Relaxed crystal structures

P4O10 (R3c), relaxed in r2SCAN+D4:
{"group": "R3c", "cell": {"a": 9.99, "c": 13.421}, "sites": [["P", "6a", 0, 0, 0], ["P", "18b", 0.0067, 0.1653, 0.171], ["O", "6a", 0, 0, 0.3929], ["O", "18b", 0.0082, 0.148, 0.0524], ["O", "18b", 0.0123, 0.3037, 0.2068], ["O", "18b", 0.1471, 0.0061, 0.7038]]}

P8O15 (R3), relaxed in r2SCAN+D4:
{"group": "R3", "cell": {"a": 9.527, "c": 12.595}, "sites": [["P", "3a", 0, 0, 0.153], ["P", "9b", -0.0767, -0.1953, 0.3444], ["P", "3a", 0, 0, 0.8382], ["P", "9b", 0.0656, 0.2025, 0.6472], ["O", "9b", -0.0711, -0.1748, 0.2207], ["O", "9b", 0.0678, 0.1728, 0.3825], ["O", "9b", -0.1397, -0.3572, 0.3854], ["O", "9b", 0.0552, 0.1725, 0.7756], ["O", "9b", -0.0551, -0.1724, 0.6117]]}

(As4O6)(P4O9) (R3), relaxed in r2SCAN+D4:
{"group": "R3", "cell": {"a": 9.578, "c": 12.838}, "sites": [["P", "3a", 0, 0, 0.153], ["P", "9b", -0.0692, -0.193, 0.3399], ["As", "3a", 0, 0, 0.8407], ["As", "9b", 0.0802, 0.221, 0.637], ["O", "9b", -0.0646, -0.1723, 0.2184], ["O", "9b", 0.0616, 0.1709, 0.3775], ["O", "9b", -0.1297, -0.3552, 0.3777], ["O", "9b", 0.0645, 0.1868, 0.774], ["O", "9b", -0.067, -0.187, 0.599]]}

P8O17 (P1), relaxed in r2SCAN+D4:
{"group": "P1", "cell": {"a": 6.997, "b": 7.022, "c": 6.905, "alpha": 87.11, "beta": 88.24, "gamma": 87.25}, "sites": [["P", "1a", 0.1535, 0.1535, 0.1535], ["P", "1a", 0.2721, 0.2249, 0.5424], ["P", "1a", 0.5333, 0.277, 0.2279], ["P", "1a", 0.217, 0.5357, 0.2723], ["P", "1a", 0.8571, 0.8387, 0.8374], ["P", "1a", 0.7305, 0.7847, 0.4396], ["P", "1a", 0.4719, 0.7249, 0.7701], ["P", "1a", 0.7823, 0.4622, 0.7122], ["O", "1a", 0.1565, 0.1143, 0.396], ["O", "1a", 0.3921, 0.1569, 0.1172], ["O", "1a", 0.1115, 0.391, 0.1523], ["O", "1a", 0.4392, 0.4921, 0.2127], ["O", "1a", 0.2086, 0.4443, 0.4911], ["O", "1a", 0.4877, 0.2166, 0.451], ["O", "1a", 0.2637, 0.166, 0.745], ["O", "1a", 0.7333, 0.2615, 0.171], ["O", "1a", 0.1504, 0.7336, 0.26], ["O", "1a", 0.8497, 0.8831, 0.6015], ["O", "1a", 0.6183, 0.8366, 0.8854], ["O", "1a", 0.8953, 0.6007, 0.8341], ["O", "1a", 0.5632, 0.5087, 0.7785], ["O", "1a", 0.7886, 0.5557, 0.4963], ["O", "1a", 0.5116, 0.791, 0.5493], ["O", "1a", 0.2742, 0.7343, 0.8371], ["O", "1a", 0.8416, 0.2623, 0.7253]]}

PO2 (R3), relaxed in r2SCAN+D4:
{"group": "R3", "cell": {"a": 9.387, "c": 13.291}, "sites": [["P", "3a", 0, 0, 0.1538], ["P", "9b", -0.0683, -0.1971, 0.3357], ["P", "3a", 0, 0, 0.7983], ["P", "9b", 0.0643, 0.2059, 0.6239], ["O", "9b", -0.0638, -0.1768, 0.2184], ["O", "9b", 0.0602, 0.1741, 0.3715], ["O", "9b", -0.123, -0.3586, 0.3766], ["O", "9b", 0.053, 0.1732, 0.7472], ["O", "9b", -0.0536, -0.1746, 0.5923], ["O", "3a", 0, 0, 0.9068]]}

(POBr3)(P4O9) (R3m), relaxed in r2SCAN+D4:
{"group": "R3m", "cell": {"a": 9.756, "c": 12.119}, "sites": [["P", "3a", 0, 0, 0], ["P", "3a", 0, 0, 0.4134], ["P", "9b", 0.0961, 0.9039, 0.801], ["O", "3a", 0, 0, 0.2929], ["O", "9b", 0.0864, 0.9136, 0.93], ["O", "9b", 0.175, 0.825, 0.7557], ["O", "9b", 0.2481, 0.7519, 0.4296], ["Br", "9b", 0.2154, 0.7846, 0.153]]}

(PI3)(P4O9) (R3m), relaxed in r2SCAN+D4:
{"group": "R3m", "cell": {"a": 10.32, "c": 12.35}, "sites": [["P", "3a", 0, 0, 0], ["P", "3a", 0, 0, 0.4031], ["P", "9b", 0.091, 0.909, 0.8061], ["O", "9b", 0.0815, 0.9185, 0.9334], ["O", "9b", 0.1661, 0.8339, 0.7634], ["O", "9b", 0.9194, 0.0806, 0.7695], ["I", "9b", 0.8759, 0.1241, 0.4887]]}

(PBr3)(P4O9) (R3m), relaxed in r2SCAN+D4:
{"group": "R3m", "cell": {"a": 9.887, "c": 11.936}, "sites": [["P", "3a", 0, 0, 0], ["P", "3a", 0, 0, 0.3937], ["P", "9b", 0.0948, 0.9052, 0.7987], ["O", "9b", 0.085, 0.915, 0.9298], ["O", "9b", 0.1731, 0.8269, 0.7544], ["O", "9b", 0.9159, 0.0841, 0.76], ["Br", "9b", 0.8838, 0.1162, 0.4777]]}

(PBr3)(P4O9) (R3m), relaxed in r2SCAN+D3:
{"group": "R3m", "cell": {"a": 9.877, "c": 11.906}, "sites": [["P", "3a", 0, 0, 0], ["P", "3a", 0, 0, 0.3929], ["P", "9b", 0.0949, 0.9051, 0.7982], ["O", "9b", 0.0851, 0.9149, 0.9296], ["O", "9b", 0.1733, 0.8267, 0.7537], ["O", "9b", 0.9158, 0.0842, 0.7594], ["Br", "9b", 0.8836, 0.1164, 0.4772]]}

(PBr3)(P4O9) (R3m), relaxed in r2SCAN+D4:
{"group": "R3m", "cell": {"a": 10.038, "c": 12.104}, "sites": [["P", "3a", 0, 0, 0], ["P", "3a", 0, 0, 0.4837], ["P", "9b", 0.0935, 0.9065, 0.2851], ["O", "9b", 0.0838, 0.9162, 0.4148], ["O", "9b", 0.1703, 0.8297, 0.2399], ["O", "9b", 0.2502, 0.7498, 0.9146], ["Br", "9b", 0.2188, 0.7812, 0.5862]]}

(PBr3)(P4O9) (P1), relaxed in r2SCAN+D4:
{"group": "P1", "cell": {"a": 6.94, "b": 6.898, "c": 6.788, "alpha": 87.84, "beta": 86.65, "gamma": 84.58}, "sites": [["P", "1a", 0, 0, 0], ["P", "1a", 0.0757, 0.0822, 0.4111], ["P", "1a", 0.3834, 0.079, 0.1059], ["P", "1a", 0.0858, 0.3838, 0.1067], ["P", "1a", 0.5751, 0.4963, 0.5481], ["O", "1a", -0.0285, -0.0232, 0.2414], ["O", "1a", 0.2446, -0.0293, -0.0204], ["O", "1a", -0.0234, 0.2459, -0.0203], ["O", "1a", 0.5892, 0.0368, 0.0634], ["O", "1a", 0.0507, 0.5911, 0.067], ["O", "1a", 0.3091, 0.3042, 0.0685], ["O", "1a", 0.3073, 0.0396, 0.3281], ["O", "1a", 0.0391, 0.3132, 0.3282], ["O", "1a", 0.6374, 0.2905, 0.5862], ["Br", "1a", 0.6064, 0.5929, 0.241], ["Br", "1a", 0.2686, 0.5765, 0.6293], ["Br", "1a", 0.726, 0.6994, 0.7083]]}

P8O17 (P1), relaxed in r2SCAN+D4:
{"group": "P1", "cell": {"a": 6.589, "b": 6.564, "c": 8.32, "alpha": 91.24, "beta": 89.13, "gamma": 91.36}, "sites": [["P", "1a", -0.008, -0.008, -0.008], ["P", "1a", 0.3163, 0.3001, 0.0533], ["P", "1a", 0.0661, 0.1464, 0.3129], ["P", "1a", 0.3505, -0.1105, 0.164], ["P", "1a", 0.4477, 0.3396, 0.5559], ["P", "1a", 0.4177, 0.7581, 0.6644], ["P", "1a", 0.7081, 0.5115, 0.8037], ["P", "1a", 0.7613, 0.6389, 0.4834], ["O", "1a", 0.1373, 0.1889, -0.0517], ["O", "1a", -0.0817, 0.0674, 0.1761], ["O", "1a", 0.1718, -0.1684, 0.0448], ["O", "1a", 0.3187, 0.5495, -0.3975], ["O", "1a", -0.0267, 0.2007, 0.466], ["O", "1a", 0.4896, -0.2716, 0.1949], ["O", "1a", 0.2332, -0.0271, 0.3211], ["O", "1a", 0.4496, 0.0927, 0.0937], ["O", "1a", 0.1951, 0.3256, 0.2298], ["O", "1a", 0.282, 0.9234, 0.698], ["O", "1a", 0.5795, 0.3272, 0.7255], ["O", "1a", 0.6239, 0.4453, 0.4395], ["O", "1a", 0.812, 0.471, -0.0498], ["O", "1a", -0.0866, 0.7022, 0.3682], ["O", "1a", 0.8489, 0.5855, 0.657], ["O", "1a", 0.5944, 0.8057, 0.5353], ["O", "1a", 0.5451, 0.6901, 0.8166]]}
